Relaxed structures: Ibam SiSe2(110) on Cmcm Sr2Ta2O7(010)

2 cells of SiSe2(110) on 3 of Sr2Ta2O7(010), with [001] along [001]; the film is strained by +4.4% and −2.8% in the plane and −0.1% along its normal. The learned potential PET-MAD placed the film on the substrate, for up to three pairs of terminations. DFT then relaxed up to 6 Å on each side of the interface, with the rest of the substrate held and the rest of the film rigid, and the same atoms of each slab alone.

The interface (84 O, 32 Se, 16 Si, 24 Sr and 24 Ta atoms), relaxed in r2SCAN+rVV10:
180
Lattice="0 5.6893 0 -11.8646 0 0 0 0 60.48" pbc="T T F"
O -9.886 2.858 7.338
O -5.931 2.858 7.338
O -1.976 2.858 7.338
O -9.887 5.657 7.35
O -5.932 5.657 7.35
O -1.977 5.657 7.35
Sr -7.91 4.257 7.843
Sr -3.955 4.257 7.843
Sr 0 4.257 7.843
Ta -9.885 1.418 8.457
Ta -5.931 1.418 8.457
Ta -1.976 1.418 8.457
O -7.909 1.422 8.82
O -3.955 1.422 8.82
O 0 1.422 8.82
O -9.888 0.03 10.187
O -5.933 0.03 10.187
O -1.978 0.03 10.187
O -9.89 2.824 10.178
O -5.935 2.824 10.178
O -1.98 2.824 10.178
Sr -11.859 1.424 11.423
Sr -7.904 1.424 11.423
Sr -3.95 1.424 11.423
Ta -9.882 4.268 11.411
Ta -5.928 4.268 11.411
Ta -1.973 4.268 11.411
O -7.91 4.267 11.619
O -3.955 4.267 11.619
O 0 4.267 11.619
O -9.887 0 12.901
O -5.932 0 12.901
O -1.977 0 12.901
O -9.887 2.845 12.901
O -5.932 2.845 12.901
O -1.977 2.845 12.901
O -7.91 1.422 14.182
O -3.955 1.422 14.182
O 0 1.422 14.182
Ta -9.887 1.422 14.397
Ta -5.932 1.422 14.397
Ta -1.977 1.422 14.397
Sr -7.91 4.267 14.356
Sr -3.955 4.267 14.356
Sr 0 4.267 14.356
O -9.887 2.893 15.606
O -5.932 2.893 15.606
O -1.977 2.893 15.606
O -9.887 5.641 15.606
O -5.932 5.641 15.606
O -1.977 5.641 15.606
O -7.91 4.267 16.965
O -3.955 4.267 16.965
O 0 4.267 16.965
Ta -9.887 4.267 17.251
Ta -5.932 4.267 17.251
Ta -1.977 4.267 17.251
O -9.887 2.907 18.523
O -5.932 2.907 18.523
O -1.977 2.907 18.523
O -9.887 5.627 18.523
O -5.932 5.627 18.523
O -1.977 5.627 18.523
Sr -7.91 1.422 18.689
Sr -3.955 1.422 18.689
Sr 0 1.422 18.689
Sr -9.887 4.267 20.705
Sr -5.932 4.267 20.705
Sr -1.977 4.267 20.705
O -7.91 0.062 20.871
O -3.955 0.062 20.871
O 0 0.062 20.871
O -7.91 2.783 20.871
O -3.955 2.783 20.871
O 0 2.783 20.871
Ta -7.91 1.422 22.142
Ta -3.955 1.422 22.142
Ta 0 1.422 22.142
O -9.887 1.422 22.429
O -5.932 1.422 22.429
O -1.977 1.422 22.429
O -7.91 0.048 23.788
O -3.955 0.048 23.788
O 0 0.048 23.788
O -7.91 2.796 23.788
O -3.955 2.796 23.788
O 0 2.796 23.788
Sr -9.887 1.422 25.038
Sr -5.932 1.422 25.038
Sr -1.977 1.422 25.038
Ta -7.91 4.267 24.996
Ta -3.955 4.267 24.996
Ta 0 4.267 24.996
O -9.887 4.267 25.212
O -5.932 4.267 25.212
O -1.977 4.267 25.212
O -7.91 0 26.493
O -3.955 0 26.493
O 0 0 26.493
O -7.91 2.845 26.493
O -3.955 2.845 26.493
O 0 2.845 26.493
O -9.889 1.413 27.778
O -1.975 1.406 27.783
O -5.933 1.459 27.793
Ta -11.863 1.426 27.975
Ta -7.909 1.422 27.995
Ta -3.959 1.422 27.988
Sr -9.884 4.271 27.974
Sr -5.939 4.259 27.963
Sr -1.976 4.273 27.966
O -7.99 2.849 29.238
O -3.872 2.851 29.23
O -0.003 2.859 29.23
O -7.912 5.616 29.169
O -3.959 5.62 29.168
O -11.858 5.663 29.205
O -5.931 4.159 30.556
O -9.885 4.319 30.586
O -1.981 4.337 30.563
Ta -7.89 4.3 30.919
Ta -3.978 4.297 30.896
Ta -0.004 4.313 30.939
Sr -1.976 1.46 31.415
Sr -9.896 1.474 31.463
O -7.847 0.088 31.998
O -3.999 0.073 32
O -0.011 0.073 32.044
O -0.021 2.863 32.046
O -7.956 2.921 32.124
O -3.881 2.906 32.097
Sr -5.927 1.57 32.361
Se -9.031 1.419 34.647
Se -3.371 4.374 34.606
Se -11.331 4.269 35.617
Se -5.469 1.526 35.848
Si -3.748 0.085 36.337
Si -9.68 2.858 36.282
Si -3.747 2.966 36.332
Si -9.683 5.679 36.288
Se -2.041 1.525 36.77
Se -7.993 4.269 36.861
Se -10.247 1.427 37.964
Se -4.231 4.367 38.062
Se -6.402 1.471 39.534
Se -0.469 4.316 39.534
Se -2.549 1.456 40.8
Se -8.482 4.301 40.8
Si -6.782 0.046 41.265
Si -0.831 0.045 41.275
Si -6.763 2.89 41.275
Si -0.849 2.891 41.265
Se -10.995 1.481 41.742
Se -5.063 4.326 41.742
Se -7.142 1.465 43.006
Se -1.209 4.31 43.006
Se -3.084 1.471 44.628
Se -9.016 4.316 44.628
Se -11.096 1.456 45.894
Se -5.163 4.301 45.894
Si -9.377 0.045 46.369
Si -3.463 0.046 46.359
Si -9.396 2.891 46.359
Si -3.445 2.89 46.369
Se -7.677 1.481 46.836
Se -1.744 4.326 46.836
Se -3.824 1.465 48.1
Se -9.756 4.31 48.1
Se -0.127 1.5 49.652
Se -6.06 4.345 49.652
Se -8.206 1.502 50.942
Se -2.273 4.346 50.942
Si -6.484 0.079 51.372
Si -0.551 0.077 51.372
Si -6.483 2.921 51.372
Si -0.552 2.923 51.372
Se -4.772 1.5 51.835
Se -10.705 4.344 51.835
Se -0.954 1.5 53.093
Se -6.886 4.345 53.093

The strained slab of Ibam SiSe2(110) alone (32 Se and 16 Si atoms), relaxed in r2SCAN+rVV10:
48
Lattice="0 5.6893 0 -11.8646 0 0 0 0 32" pbc="T T F"
Se -9.297 1.432 6.737
Se -3.365 4.277 6.736
Se -5.502 1.432 7.967
Se -11.434 4.276 7.968
Si -3.796 2.855 8.45
Si -9.727 0.01 8.45
Si -3.795 0.01 8.45
Si -9.727 2.854 8.451
Se -2.076 1.433 8.895
Se -8.008 4.277 8.896
Se -10.176 1.432 10.169
Se -4.244 4.277 10.169
Se -6.458 1.444 11.709
Se -0.525 4.289 11.709
Se -2.605 1.43 12.975
Se -8.537 4.275 12.975
Si -6.837 0.02 13.441
Si -0.905 2.865 13.441
Si -0.886 0.019 13.451
Si -6.819 2.864 13.451
Se -11.051 1.455 13.918
Se -5.118 4.3 13.918
Se -7.197 1.439 15.182
Se -1.265 4.284 15.182
Se -3.139 1.444 16.803
Se -9.072 4.289 16.803
Se -11.152 1.43 18.069
Se -5.219 4.275 18.069
Si -9.433 0.019 18.545
Si -3.519 0.02 18.535
Si -9.451 2.865 18.535
Si -3.5 2.864 18.545
Se -7.732 1.455 19.012
Se -1.8 4.3 19.012
Se -3.879 1.439 20.276
Se -9.812 4.284 20.276
Se -0.183 1.474 21.828
Se -6.115 4.319 21.828
Se -8.261 1.475 23.118
Se -2.329 4.32 23.118
Si -6.54 0.052 23.547
Si -0.607 0.051 23.547
Si -6.539 2.895 23.547
Si -0.608 2.897 23.547
Se -4.828 1.473 24.011
Se -10.76 4.318 24.011
Se -1.009 1.474 25.268
Se -6.942 4.318 25.268
